Relaxed point defects in Ag2CdSiTeS3 (Cm)

Each is one defect in a periodic cell, named by the atoms that it adds and removes. Nearby atoms may have rearranged, and its site needn't be the most stable one. Unless it was free, the lattice is the bulk crystal's, which may come from another functional.

One interstitial H atom (Ag12Cd6HS18Si6Te6, charge +1), loosely relaxed in r2SCAN:
49
Lattice="8.126 -3.9693 -5.8899 -8.3459 3.9693 -5.9562 8.236 7.9386 0.0332" pbc="T T T"
S 1.852 2.222 -10.422
S 5.978 6.2 -10.373
Cd 1.691 -0.054 -9.198
Si 1.75 3.919 -9.112
Cd 6.082 3.959 -9.088
Si 5.841 7.891 -9.061
S 4.101 -0.084 -7.943
S 8.308 3.929 -7.832
S 0.058 3.972 -7.836
S 4.132 7.811 -7.796
H 4.102 1.281 -7.706
Te 3.743 3.804 -7.535
Te -4.577 3.985 -7.486
Te 7.727 -0.015 -7.405
Te 11.942 4.004 -7.426
Te 7.763 7.851 -7.435
Te -0.421 7.952 -7.404
Ag -0.125 2.25 -6.024
Ag 4.1 9.579 -6.013
Ag 8.158 -2.349 -5.879
Ag 12.323 1.68 -5.889
Ag 8.306 2.302 -5.887
Ag 8.247 5.548 -5.869
Ag 0.069 5.643 -5.915
Ag 4.138 6.058 -5.925
Ag -4.132 6.288 -5.929
Ag 4.07 -1.687 -5.849
Ag -0.007 10.256 -5.846
Ag 3.987 2.198 -5.258
S -2.168 2.185 -4.487
S -2.105 5.655 -4.527
S 2.035 9.598 -4.496
S 6.08 -2.273 -4.393
S 1.78 1.713 -4.395
S 10.261 1.694 -4.385
S 6.236 2.234 -4.356
S 6.141 5.65 -4.421
S 2.049 6.158 -4.432
S 10.213 6.204 -4.392
Si -2.17 3.931 -3.29
Si 1.91 7.902 -3.185
Si 1.833 -0.03 -3.132
Cd 6.108 -0.047 -3.054
Si 6.036 3.97 -3.09
Cd 6.121 7.876 -3.096
Cd 1.952 3.968 -3.034
Cd 10.209 3.958 -3.049
S 0.117 -0.05 -1.879
S 4.27 3.964 -1.895

One interstitial H atom (Ag12Cd6HS18Si6Te6, charge -1), loosely relaxed in r2SCAN:
49
Lattice="8.126 -3.9693 -5.8899 -8.3459 3.9693 -5.9562 8.236 7.9386 0.0332" pbc="T T T"
S 1.875 2.237 -10.404
S 6.029 6.214 -10.358
Si 1.731 3.961 -9.134
Si 5.881 7.931 -9.097
Cd 1.878 -0.001 -9.027
Cd 5.969 3.975 -8.961
S -0.028 3.936 -7.933
S 4.143 7.929 -7.858
S 4.16 -0.006 -7.813
S 8.148 3.972 -7.64
Te 11.637 3.961 -7.6
Te -4.622 3.941 -7.474
Te 3.61 3.991 -7.469
Te -0.46 7.924 -7.469
Te 7.784 -0.024 -7.439
Te 7.784 7.966 -7.437
Ag 4.146 -1.906 -6.035
Ag 12.414 1.921 -5.968
Ag 0.05 5.514 -5.969
Ag 0.056 10.351 -5.979
Ag 8.218 -2.363 -5.908
Ag 4.085 1.702 -5.938
Ag -0.014 2.355 -5.912
Ag -4.095 6.223 -5.932
Ag 4.146 6.306 -5.897
Ag 4.144 9.541 -5.895
Ag 8.234 2.219 -5.809
Ag 8.252 5.714 -5.805
S 1.99 1.73 -4.456
S -2.12 2.251 -4.458
S -2.102 5.697 -4.462
S 2.003 6.114 -4.501
S 2.004 9.75 -4.505
S 6.102 -2.253 -4.45
S 10.279 1.71 -4.44
S 6.065 2.24 -4.432
S 6.104 5.681 -4.411
S 10.288 6.227 -4.426
H -0.038 7.932 -4.434
Si 1.198 7.933 -3.579
Si 1.833 0.002 -3.193
Si -2.26 3.977 -3.196
Cd 6.009 -0.01 -3.129
Cd 1.999 3.971 -3.079
Si 5.965 3.96 -3.144
Cd 10.184 3.965 -3.113
Cd 5.899 7.936 -3.024
S 0.062 0.012 -2.018
S 4.27 3.971 -1.854

One interstitial H atom (Ag12Cd6HS18Si6Te6, atomic moments summing to 0.6 μB), loosely relaxed in r2SCAN:
49
Lattice="8.126 -3.9693 -5.8899 -8.3459 3.9693 -5.9562 8.236 7.9386 0.0332" pbc="T T T"
S 1.908 2.446 -10.488
S 5.932 6.189 -10.295
Cd 1.289 -0.043 -9.651
Si 1.795 4.047 -9.131
Cd 6.124 3.966 -9.014
Si 5.789 7.892 -8.987
S 3.973 -0.085 -8.138
H 3.973 1.268 -7.851
S 8.366 3.896 -7.791
S 0.09 4.007 -7.848
S 4.089 7.823 -7.715
Te 3.763 3.813 -7.511
Te -4.619 3.991 -7.444
Te 12.013 3.97 -7.431
Te 7.761 7.847 -7.416
Te 7.639 -0.151 -7.311
Te -0.441 8.07 -7.321
Ag -0.021 2.255 -6.059
Ag 4.075 -1.584 -6.024
Ag 0.138 5.712 -5.975
Ag 12.302 1.68 -5.859
Ag 8.319 2.194 -5.939
Ag 4.09 6.038 -5.874
Ag -4.014 6.272 -5.866
Ag 4.142 9.602 -5.934
Ag 8.291 5.546 -5.847
Ag -0.043 10.426 -5.782
Ag 8.151 -2.539 -5.737
Ag 4.1 2.163 -5.277
S -2.098 2.245 -4.53
S -2.007 5.686 -4.48
S 2.048 9.383 -4.528
S 5.983 -2.284 -4.352
S 1.869 1.72 -4.435
S 6.15 5.601 -4.437
S 10.291 6.223 -4.435
S 10.256 1.874 -4.333
S 6.305 2.21 -4.284
S 2.04 5.973 -4.336
Si -2.201 3.949 -3.271
Si 1.844 -0.022 -3.178
Si 1.96 7.78 -3.174
Cd 6.109 7.891 -3.225
Si 6.043 3.962 -3.055
Cd 6.092 -0.077 -2.997
Cd 10.184 4.079 -2.983
Cd 1.899 3.84 -2.91
S 0.094 -0.026 -2.012
S 4.278 3.933 -1.859

P in place of one S atom (Ag12Cd6PS17Si6Te6, charge +1), loosely relaxed in r2SCAN:
48
Lattice="8.126 -3.9693 -5.8899 -8.3459 3.9693 -5.9562 8.236 7.9386 0.0332" pbc="T T T"
S 1.879 2.257 -10.386
S 5.99 6.202 -10.278
Cd 1.778 -0.035 -9.14
Si 1.752 3.959 -9.09
Cd 6.047 3.878 -9.008
Si 5.849 7.919 -8.985
P 3.974 -0.627 -7.892
S 8.345 3.92 -7.825
S 0.06 4.046 -7.808
S 4.107 7.877 -7.76
Te 12.038 4.647 -7.683
Te 7.703 0.02 -7.462
Te 3.714 3.779 -7.461
Te -4.562 4.009 -7.457
Te -0.529 7.91 -7.422
Te 7.8 7.922 -7.412
Ag 3.814 1.265 -6.266
Ag -4.218 6.431 -6.079
Ag -0.239 10.331 -6.062
Ag 0.213 2.311 -6.002
Ag 8.244 5.602 -5.934
Ag 4.113 6.111 -5.949
Ag 4.093 9.632 -5.913
Ag 8.19 -2.212 -5.842
Ag 8.078 2.282 -5.781
Ag -0.099 5.651 -5.743
Ag 12.365 1.497 -5.639
Ag 4.146 -1.395 -5.482
S -2.007 2.196 -4.679
S 1.829 9.693 -4.69
S 6.135 5.682 -4.467
S 2.08 1.736 -4.412
S 10.189 1.739 -4.393
S 5.917 2.296 -4.442
S -2.305 5.578 -4.445
S 2.037 6.267 -4.442
S 6.152 -2.243 -4.3
S 10.146 6.187 -4.309
Si -2.286 3.769 -3.264
Cd 6.252 7.94 -3.312
Si 1.812 8.075 -3.329
Si 1.866 0.02 -3.129
Cd 1.913 3.994 -3.094
Si 5.945 3.997 -3.146
Cd 6.116 0.099 -3.048
Cd 10.162 3.942 -2.968
S 0.121 0.131 -1.92
S 4.196 4.257 -1.909

P in place of one S atom (Ag12Cd6PS17Si6Te6, atomic moments summing to 0.7 μB), loosely relaxed in r2SCAN:
48
Lattice="8.126 -3.9693 -5.8899 -8.3459 3.9693 -5.9562 8.236 7.9386 0.0332" pbc="T T T"
P 1.837 2.227 -10.431
S 5.949 6.227 -10.361
Cd 1.838 0.102 -9.062
Si 1.699 3.979 -9.107
Si 5.865 7.931 -9.054
Cd 5.963 3.98 -9.028
S 4.124 -0.029 -7.791
S 8.238 3.947 -7.817
S -0.011 4.022 -7.813
S 4.123 7.957 -7.814
Te 7.779 -0.018 -7.463
Te -4.565 3.984 -7.511
Te 3.655 3.995 -7.486
Te -0.471 7.969 -7.481
Te 11.908 3.931 -7.435
Te 7.77 7.902 -7.415
Ag -0.079 2.308 -5.951
Ag -4.353 6.399 -5.968
Ag 8.253 -2.321 -5.86
Ag 4.14 -1.707 -5.914
Ag 12.251 1.585 -5.864
Ag 4.076 1.709 -5.942
Ag 8.201 2.272 -5.9
Ag 8.266 5.594 -5.887
Ag -0.11 5.67 -5.877
Ag 4.081 6.297 -5.896
Ag 4.041 9.61 -5.899
Ag -0.033 10.274 -5.892
S 1.957 1.714 -4.483
S 6.089 2.243 -4.451
S -2.173 2.259 -4.475
S -2.24 5.697 -4.468
S 6.116 5.688 -4.48
S 1.952 6.219 -4.465
S 6.113 -2.256 -4.419
S 10.185 1.777 -4.395
S 10.243 6.221 -4.421
S 1.964 9.672 -4.411
Si 1.848 0.008 -3.187
Si -2.301 3.972 -3.183
Cd 1.948 3.957 -3.155
Si 5.989 3.976 -3.194
Si 1.84 7.935 -3.172
Cd 6.09 0.002 -3.092
Cd 10.189 3.995 -3.067
Cd 6.078 7.937 -3.134
S 4.246 3.983 -1.969
S 0.111 -0.006 -1.944

P in place of one S atom (Ag24Cd12PS35Si12Te12, charge -1), relaxed in r2SCAN:
96
Lattice="12.4639 0 5.9728 -0.2199 -7.9386 -11.8462 -0.2199 7.9386 -11.8462" pbc="T T T"
Cd 1.746 0 -20.815
P 3.875 -0.005 -19.557
Te 7.593 0.004 -19.318
Ag -0.232 -2.289 -17.789
Ag 3.918 -1.634 -17.782
Ag 3.918 1.636 -17.793
Ag -0.23 2.288 -17.778
S 5.862 -2.285 -16.279
S 1.763 -1.726 -16.305
S 1.766 1.726 -16.299
S 5.859 2.288 -16.279
Cd 1.739 -3.956 -14.955
Si 1.629 -0.002 -15.032
Cd 5.832 0.001 -15.01
Si 9.844 0.001 -14.986
Cd 1.738 3.957 -14.953
S -0.109 -0.001 -13.797
S 8.101 -0.001 -13.759
S 4.02 -3.999 -13.738
S 4.021 3.996 -13.737
Te 7.671 -3.977 -13.359
Te 3.546 0.005 -13.396
Te 11.783 0.003 -13.385
Te 7.671 3.987 -13.358
Ag -0.147 -1.651 -11.859
Ag -0.144 1.654 -11.866
Ag -0.155 -6.291 -11.828
Ag 3.976 -5.627 -11.755
Ag 3.978 -2.306 -11.831
Ag 8.083 -1.649 -11.815
Ag 8.09 1.655 -11.822
Ag 3.976 2.31 -11.825
Ag 3.982 5.632 -11.762
Ag -0.159 6.296 -11.823
S 6.011 -6.242 -10.376
S 1.83 -5.657 -10.382
S 10.1 -2.251 -10.366
S 1.85 -2.225 -10.399
S 5.979 -1.722 -10.362
S 5.982 1.724 -10.364
S 1.849 2.226 -10.398
S 10.102 2.251 -10.362
S 1.831 5.659 -10.385
S 6.013 6.242 -10.375
Cd 5.931 -4.021 -9.051
Si 9.965 -3.963 -9.071
Si 1.725 -3.945 -9.109
Si 5.856 0.002 -9.09
Si 1.724 3.948 -9.111
Cd 5.93 4.019 -9.051
Si 9.965 3.964 -9.07
Cd 1.849 -0.001 -9.049
Cd 10.078 -0.001 -9.042
S -0.002 -3.963 -7.855
S -0.003 3.955 -7.858
S 8.229 -3.963 -7.84
S 4.131 -0.002 -7.845
S 8.228 3.959 -7.841
Te 3.628 -3.922 -7.466
Te 7.775 0.003 -7.451
Te 3.625 3.931 -7.465
Te 11.875 -3.971 -7.423
Te 11.875 3.979 -7.423
Ag 8.176 -5.642 -5.903
Ag -0.012 -2.322 -5.917
Ag 8.198 -2.317 -5.898
Ag 4.086 -1.637 -5.89
Ag 4.088 1.642 -5.898
Ag -0.017 2.324 -5.912
Ag 8.194 2.319 -5.892
Ag 8.179 5.647 -5.913
S 10.182 -6.218 -4.426
S 6.093 -2.234 -4.429
S 1.978 -1.718 -4.437
S 10.204 -1.716 -4.431
S 1.978 1.72 -4.439
S 10.204 1.717 -4.433
S 6.09 2.235 -4.428
S 10.18 6.22 -4.426
Si 1.855 0.002 -3.154
Si 5.967 -3.951 -3.14
Cd 10.196 -3.974 -3.099
Cd 6.069 0 -3.09
Si 10.087 0.001 -3.146
Si 5.966 3.954 -3.14
Cd 10.194 3.974 -3.101
S 0.121 -0.002 -1.922
S 8.361 -0.001 -1.904
Te 3.766 0.005 -1.511
Te 12 0.003 -1.5
Ag 8.33 -1.635 0.049
Ag 8.329 1.641 0.043
S 10.336 -2.26 1.494
S 10.333 2.259 1.495
Si 6.016 -0.001 2.827
Cd 10.319 -0.002 2.821

One Si vacancy (Ag16Cd8S24Si7Te8), relaxed in r2SCAN:
63
Lattice="-8.236 -7.9386 -0.0332 8.236 -7.9386 0.0332 0.2199 23.8158 11.8462" pbc="T T T"
Ag 0.057 -14.31 0.033
Ag -4.065 -6.282 0.421
S 2.156 -5.593 1.311
S 2.122 -10.221 1.356
S -1.721 -6.128 1.422
S -2.101 -1.7 1.431
Ag 4.162 -1.278 1.407
S -1.638 -9.617 1.495
S 6.158 -6.199 1.486
S -6.284 -5.701 1.547
S 1.849 -2.172 1.641
Cd 1.914 -7.887 2.453
Si 1.956 -4.001 2.73
Si -6.267 -3.905 2.71
Si -2.345 0.014 2.704
Cd 6.208 -3.971 2.832
Cd -2.039 -3.906 2.789
Te -0.995 -7.831 3.012
Cd 1.82 0.12 3.232
S -4.146 0 3.842
S 4.157 0.007 3.872
S 0.231 -4.285 4.017
S 0.235 4.231 4.036
Te -4.361 3.967 4.331
Te 3.88 3.967 4.377
Te -0.598 -0.016 4.523
Ag 0.196 -2.451 5.783
Ag 4.213 1.517 5.839
Ag -3.886 1.604 5.816
Ag 0.145 2.41 5.809
Ag -4.129 6.426 5.771
Ag 4.329 6.324 5.866
Ag 0.143 5.465 6.246
Ag 0.281 10.371 6.216
S -1.998 10.124 7.234
S 2.112 1.703 7.331
S -2.122 5.657 7.294
S 6.323 5.656 7.333
S 2.22 6.261 7.341
S -1.93 2.208 7.363
S -6.13 6.161 7.358
S 2.31 9.647 7.42
Si -2.098 11.854 8.545
Si -2.105 3.939 8.623
Cd 2.28 3.945 8.649
Si -6.222 7.924 8.576
Cd -1.981 7.909 8.614
Si 2.096 7.931 8.699
Cd 6.272 7.887 8.737
Cd 2.281 11.913 8.792
S 0.304 7.96 9.842
S -3.745 11.981 9.842
S 0.322 15.891 9.907
S 4.508 11.672 10.017
Te -0.1 20.036 10.13
Te -0.156 11.73 10.166
Te 3.956 15.85 10.238
Te -4.243 15.591 10.335
Ag 0.414 13.988 11.56
Ag 0.416 17.797 11.573
Ag 4.456 13.512 11.72
Ag 4.516 18.192 11.694
Ag 0.245 22.268 11.845
